Relaxed structures from a DFT study of the reaction As (adatom) + Si (top layer) → As (top layer) + Si (adatom) (an adatom's exchange into the top layer) on clean Si0.75Ge0.25(001)-2×1, strained to the lattice of Si (−1.0%)

They can include metastable forms and reference structures, such as a clean host or a free molecule. Learned potentials proposed many of the starting structures, and made any amorphous part.

A slab (AsGe27H32Si85, net moment 1 μB), relaxed in r2SCAN+rVV10 with the first 64 atoms held:
145
Lattice="15.3748 0 0 0 15.3748 0 0 0 25" pbc="T T F"
H 1.922 0.796 6.033
H 5.766 0.796 6.033
H 9.609 0.796 6.033
H 13.453 0.758 6
H 1.922 3.047 6.033
H 5.766 3.047 6.033
H 9.609 3.047 6.033
H 13.453 3.085 6
H 1.922 4.64 6.033
H 5.766 4.64 6.033
H 9.609 4.602 6
H 13.453 4.602 6
H 1.922 6.891 6.033
H 5.766 6.891 6.033
H 9.609 6.929 6
H 13.453 6.929 6
H 1.922 8.446 6
H 5.766 8.483 6.033
H 9.609 8.483 6.033
H 13.453 8.483 6.033
H 5.766 10.735 6.033
H 9.609 10.735 6.033
H 13.453 10.735 6.033
H 1.922 10.773 6
H 1.922 12.327 6.033
H 5.766 12.327 6.033
H 9.609 12.327 6.033
H 13.453 12.327 6.033
H 1.922 14.579 6.033
H 5.766 14.579 6.033
H 9.609 14.579 6.033
H 13.453 14.579 6.033
Si 1.922 1.922 7.009
Si 5.766 1.922 7.009
Si 9.609 1.922 7.009
Ge 13.453 1.922 7.009
Si 1.922 5.766 7.009
Si 5.766 5.766 7.009
Ge 9.609 5.766 7.009
Ge 13.453 5.766 7.009
Ge 1.922 9.609 7.009
Si 5.766 9.609 7.009
Si 9.609 9.609 7.009
Si 13.453 9.609 7.009
Si 1.922 13.453 7.009
Si 5.766 13.453 7.009
Si 9.609 13.453 7.009
Si 13.453 13.453 7.009
Si 0 1.922 8.391
Ge 3.844 1.922 8.391
Si 7.687 1.922 8.391
Si 11.531 1.922 8.391
Ge 0 5.766 8.391
Si 3.844 5.766 8.391
Si 7.687 5.766 8.391
Si 11.531 5.766 8.391
Si 0 9.609 8.391
Si 3.844 9.609 8.391
Si 7.687 9.609 8.391
Si 11.531 9.609 8.391
Ge 0 13.453 8.391
Ge 3.844 13.453 8.391
Si 7.687 13.453 8.391
Si 11.531 13.453 8.391
Si 11.552 3.847 9.749
Si 7.61 3.85 9.745
Si 3.875 7.679 9.727
Si 3.823 11.519 9.745
Si 7.674 11.528 9.742
Si 11.537 11.529 9.744
Si 7.674 -0.001 9.764
Si 15.356 0.028 9.771
Si 15.325 3.816 9.773
Si 3.854 3.872 9.783
Si 0.025 7.712 9.758
Ge 7.681 7.683 9.793
Ge 11.58 7.687 9.788
Si 15.346 11.508 9.762
Ge 3.909 15.371 9.844
Ge 11.569 15.369 9.81
Si 1.963 7.694 11.043
Si 1.907 0.014 11.077
Si 1.892 3.841 11.055
Ge 9.567 3.851 11.076
Si 9.64 7.663 11.136
Si 1.901 11.535 11.056
Si 9.603 11.503 11.058
Si 9.58 15.352 11.116
Si 13.509 0.013 11.247
Si 13.428 3.811 11.2
Si 5.745 3.868 11.216
Si 5.73 7.647 11.165
Ge 13.44 11.532 11.23
Ge 5.734 11.591 11.172
Ge 13.542 7.704 11.258
Si 5.845 15.363 11.268
Si 1.912 1.927 12.399
Si 9.587 1.903 12.436
Si 1.92 5.77 12.378
Si 1.937 9.612 12.387
Si 9.763 9.598 12.419
Si 9.602 13.401 12.418
Si 1.924 13.465 12.388
Si 9.614 5.769 12.491
Ge 5.672 9.583 12.534
Si 13.412 1.926 12.634
Si 13.513 13.485 12.64
Ge 5.742 1.943 12.667
Ge 13.481 5.712 12.683
Ge 5.771 5.791 12.699
Si 13.504 9.621 12.695
Si 5.776 13.468 12.688
Si 7.744 9.617 13.671
Si 3.699 1.833 13.942
Si 11.418 1.863 13.917
Si 3.707 5.883 13.937
Si 3.726 9.46 13.945
Si 0.139 9.725 13.936
Si 0.118 13.336 13.929
Ge 11.479 13.539 13.921
Si 3.743 13.605 13.907
Ge 0.049 2.027 13.965
Si 0.152 5.653 13.956
Si 11.462 5.879 13.973
Si 11.524 9.494 13.961
Si 7.783 13.376 13.978
Ge 7.771 2.084 14.054
Ge 7.827 5.816 14.111
Si 8.725 0.024 14.713
Si 2.835 3.861 14.674
Si 10.579 3.884 14.731
Si 1.013 7.692 14.676
Ge 2.889 11.54 14.725
Si 0.983 15.352 14.699
Si 8.792 7.859 15.024
Si 8.635 11.413 15
Si 10.975 11.497 15.04
Si 10.943 0.038 15.37
Si 3.229 7.674 15.418
Si 0.592 11.532 15.423
Ge 3.272 0.012 15.537
Si 0.638 3.872 15.453
Si 11.109 7.703 15.46
Ge 8.336 3.905 15.697
As 7.499 9.601 16.052

A slab (AsGe27H32Si85, net moment 1 μB), relaxed in r2SCAN+rVV10 with the first 64 atoms held:
145
Lattice="15.3748 0 0 0 15.3748 0 0 0 25" pbc="T T F"
H 1.922 0.796 6.033
H 5.766 0.796 6.033
H 9.609 0.796 6.033
H 13.453 0.758 6
H 1.922 3.047 6.033
H 5.766 3.047 6.033
H 9.609 3.047 6.033
H 13.453 3.085 6
H 1.922 4.64 6.033
H 5.766 4.64 6.033
H 9.609 4.602 6
H 13.453 4.602 6
H 1.922 6.891 6.033
H 5.766 6.891 6.033
H 9.609 6.929 6
H 13.453 6.929 6
H 1.922 8.446 6
H 5.766 8.483 6.033
H 9.609 8.483 6.033
H 13.453 8.483 6.033
H 5.766 10.735 6.033
H 9.609 10.735 6.033
H 13.453 10.735 6.033
H 1.922 10.773 6
H 1.922 12.327 6.033
H 5.766 12.327 6.033
H 9.609 12.327 6.033
H 13.453 12.327 6.033
H 1.922 14.579 6.033
H 5.766 14.579 6.033
H 9.609 14.579 6.033
H 13.453 14.579 6.033
Si 1.922 1.922 7.009
Si 5.766 1.922 7.009
Si 9.609 1.922 7.009
Ge 13.453 1.922 7.009
Si 1.922 5.766 7.009
Si 5.766 5.766 7.009
Ge 9.609 5.766 7.009
Ge 13.453 5.766 7.009
Ge 1.922 9.609 7.009
Si 5.766 9.609 7.009
Si 9.609 9.609 7.009
Si 13.453 9.609 7.009
Si 1.922 13.453 7.009
Si 5.766 13.453 7.009
Si 9.609 13.453 7.009
Si 13.453 13.453 7.009
Si 0 1.922 8.391
Ge 3.844 1.922 8.391
Si 7.687 1.922 8.391
Si 11.531 1.922 8.391
Ge 0 5.766 8.391
Si 3.844 5.766 8.391
Si 7.687 5.766 8.391
Si 11.531 5.766 8.391
Si 0 9.609 8.391
Si 3.844 9.609 8.391
Si 7.687 9.609 8.391
Si 11.531 9.609 8.391
Ge 0 13.453 8.391
Ge 3.844 13.453 8.391
Si 7.687 13.453 8.391
Si 11.531 13.453 8.391
Si 7.613 3.845 9.746
Si 11.557 3.843 9.735
Si 3.893 7.692 9.748
Si 11.531 11.532 9.742
Si 7.661 -0.001 9.759
Ge 11.563 0.001 9.796
Si 15.37 0.016 9.757
Si 15.346 3.83 9.752
Si 3.845 3.87 9.765
Si 0.012 7.711 9.777
Ge 7.684 7.681 9.808
Ge 11.572 7.684 9.792
Si 3.841 11.507 9.762
Si 7.666 11.535 9.753
Si 15.342 11.507 9.769
Ge 3.901 15.369 9.836
Si 1.962 7.695 11.047
Si 1.905 0.007 11.08
Si 1.895 3.843 11.05
Ge 9.586 3.846 11.072
Si 13.454 3.858 11.148
Si 1.901 11.527 11.054
Si 9.605 11.534 11.057
Si 9.576 15.37 11.095
Si 5.722 3.859 11.185
Si 5.75 7.691 11.219
Si 9.648 7.659 11.154
Ge 5.744 11.547 11.226
Ge 13.422 11.524 11.239
Si 13.515 15.355 11.202
Ge 13.513 7.698 11.291
Si 5.824 15.352 11.257
Si 1.89 1.928 12.392
Si 9.458 1.898 12.435
Si 1.908 5.767 12.378
Si 1.921 9.612 12.397
Si 9.632 9.623 12.41
Si 1.916 13.455 12.387
Si 9.572 13.455 12.41
Si 13.509 1.938 12.478
Si 9.651 5.743 12.5
Ge 5.689 1.94 12.631
Si 13.505 13.482 12.648
Ge 13.444 5.696 12.732
Ge 5.733 5.772 12.653
Ge 5.777 9.581 12.704
Si 13.455 9.625 12.733
Si 5.768 13.463 12.682
Si 11.496 1.995 13.635
Si 3.671 1.832 13.93
Si 3.694 5.873 13.936
Si 0.11 13.328 13.929
Si 7.784 13.345 13.931
Si 3.734 13.595 13.906
Ge 0.027 2.034 13.96
Ge 7.685 2.05 14.028
Si 0.141 5.645 13.956
Ge 7.77 5.665 14.026
Si 3.713 9.462 13.955
Si 11.432 9.485 13.973
Si 0.115 9.726 13.95
Si 7.845 9.715 13.959
Ge 11.478 13.528 13.972
Si 11.414 5.736 14.067
Si 2.811 3.856 14.672
Si 0.991 7.689 14.679
Si 8.721 7.703 14.714
Ge 2.869 11.538 14.74
Si 10.487 11.487 14.73
Si 0.962 15.354 14.684
Si 10.598 0.164 14.985
Si 10.557 3.724 15.033
Si 8.265 15.351 15.021
Si 3.202 7.668 15.413
Si 10.933 7.658 15.411
Si 0.568 11.535 15.437
Si 8.269 11.539 15.408
Ge 3.247 0.012 15.526
Si 0.609 3.87 15.464
Ge 8.188 3.842 15.688
As 11.831 1.904 16.011

A slab (AsGe27H32Si85, net moment 1 μB), relaxed in r2SCAN+rVV10 with the first 64 atoms held:
145
Lattice="15.3748 0 0 0 15.3748 0 0 0 25" pbc="T T F"
H 1.922 0.796 6.033
H 5.766 0.796 6.033
H 9.609 0.796 6.033
H 13.453 0.758 6
H 1.922 3.047 6.033
H 5.766 3.047 6.033
H 9.609 3.047 6.033
H 13.453 3.085 6
H 1.922 4.64 6.033
H 5.766 4.64 6.033
H 9.609 4.602 6
H 13.453 4.602 6
H 1.922 6.891 6.033
H 5.766 6.891 6.033
H 9.609 6.929 6
H 13.453 6.929 6
H 1.922 8.446 6
H 5.766 8.483 6.033
H 9.609 8.483 6.033
H 13.453 8.483 6.033
H 5.766 10.735 6.033
H 9.609 10.735 6.033
H 13.453 10.735 6.033
H 1.922 10.773 6
H 1.922 12.327 6.033
H 5.766 12.327 6.033
H 9.609 12.327 6.033
H 13.453 12.327 6.033
H 1.922 14.579 6.033
H 5.766 14.579 6.033
H 9.609 14.579 6.033
H 13.453 14.579 6.033
Si 1.922 1.922 7.009
Si 5.766 1.922 7.009
Si 9.609 1.922 7.009
Ge 13.453 1.922 7.009
Si 1.922 5.766 7.009
Si 5.766 5.766 7.009
Ge 9.609 5.766 7.009
Ge 13.453 5.766 7.009
Ge 1.922 9.609 7.009
Si 5.766 9.609 7.009
Si 9.609 9.609 7.009
Si 13.453 9.609 7.009
Si 1.922 13.453 7.009
Si 5.766 13.453 7.009
Si 9.609 13.453 7.009
Si 13.453 13.453 7.009
Si 0 1.922 8.391
Ge 3.844 1.922 8.391
Si 7.687 1.922 8.391
Si 11.531 1.922 8.391
Ge 0 5.766 8.391
Si 3.844 5.766 8.391
Si 7.687 5.766 8.391
Si 11.531 5.766 8.391
Si 0 9.609 8.391
Si 3.844 9.609 8.391
Si 7.687 9.609 8.391
Si 11.531 9.609 8.391
Ge 0 13.453 8.391
Ge 3.844 13.453 8.391
Si 7.687 13.453 8.391
Si 11.531 13.453 8.391
Si 7.664 0.003 9.744
Si 7.61 3.844 9.748
Si 11.555 3.84 9.747
Si 3.824 11.499 9.747
Si 7.669 11.529 9.741
Si 11.536 11.528 9.741
Ge 3.883 0.009 9.822
Ge 11.581 0 9.792
Si 15.362 0.028 9.766
Si 15.327 3.817 9.775
Si 3.858 3.862 9.784
Si 0.023 7.713 9.764
Si 3.903 7.692 9.757
Ge 7.678 7.686 9.805
Ge 11.559 7.693 9.803
Si 15.348 11.505 9.764
Si 1.966 7.693 11.045
Si 9.602 11.524 11.046
Si 1.903 0.01 11.081
Si 9.585 0.004 11.062
Si 1.895 3.836 11.055
Ge 9.574 3.838 11.075
Si 1.901 11.527 11.058
Si 5.811 0.013 11.21
Si 13.515 0.015 11.23
Si 5.748 3.831 11.225
Si 13.426 3.814 11.202
Si 5.765 7.688 11.241
Si 9.621 7.706 11.171
Ge 5.734 11.518 11.179
Ge 13.437 11.527 11.229
Ge 13.528 7.712 11.266
Si 9.641 13.453 12.349
Si 1.912 1.923 12.403
Si 9.553 1.881 12.429
Si 1.915 5.766 12.374
Si 1.928 9.607 12.396
Si 1.936 13.459 12.389
Si 9.62 5.764 12.466
Si 9.631 9.664 12.467
Si 5.713 13.472 12.538
Si 13.427 1.919 12.621
Si 13.546 13.49 12.62
Ge 5.769 1.907 12.704
Ge 13.475 5.716 12.694
Ge 5.745 5.759 12.678
Ge 5.781 9.597 12.721
Si 13.477 9.624 12.716
Si 7.732 13.442 13.699
Ge 11.492 13.503 13.849
Si 3.702 1.815 13.946
Si 11.411 1.849 13.859
Si 3.695 5.866 13.94
Si 0.126 9.735 13.948
Si 0.132 13.342 13.927
Si 3.771 13.593 13.896
Ge 0.05 2.027 13.971
Si 0.151 5.654 13.955
Si 11.439 5.839 13.979
Si 3.715 9.455 13.955
Si 11.459 9.547 13.951
Si 7.824 9.741 14.041
Ge 7.827 1.899 14.107
Ge 7.795 5.659 14.062
Si 2.827 3.839 14.675
Si 0.998 7.699 14.68
Ge 2.894 11.541 14.73
Si 0.999 15.356 14.7
Si 10.55 3.836 14.752
Si 8.751 7.717 14.753
Si 10.911 11.536 15.058
Si 8.581 15.196 15.131
Si 8.557 11.705 15.176
As 10.997 0.017 15.36
Si 3.209 7.663 15.419
Si 10.977 7.702 15.374
Si 0.593 11.547 15.431
Si 0.629 3.874 15.458
Ge 3.293 15.365 15.536
Ge 8.317 3.803 15.697
Si 7.296 13.473 16.075
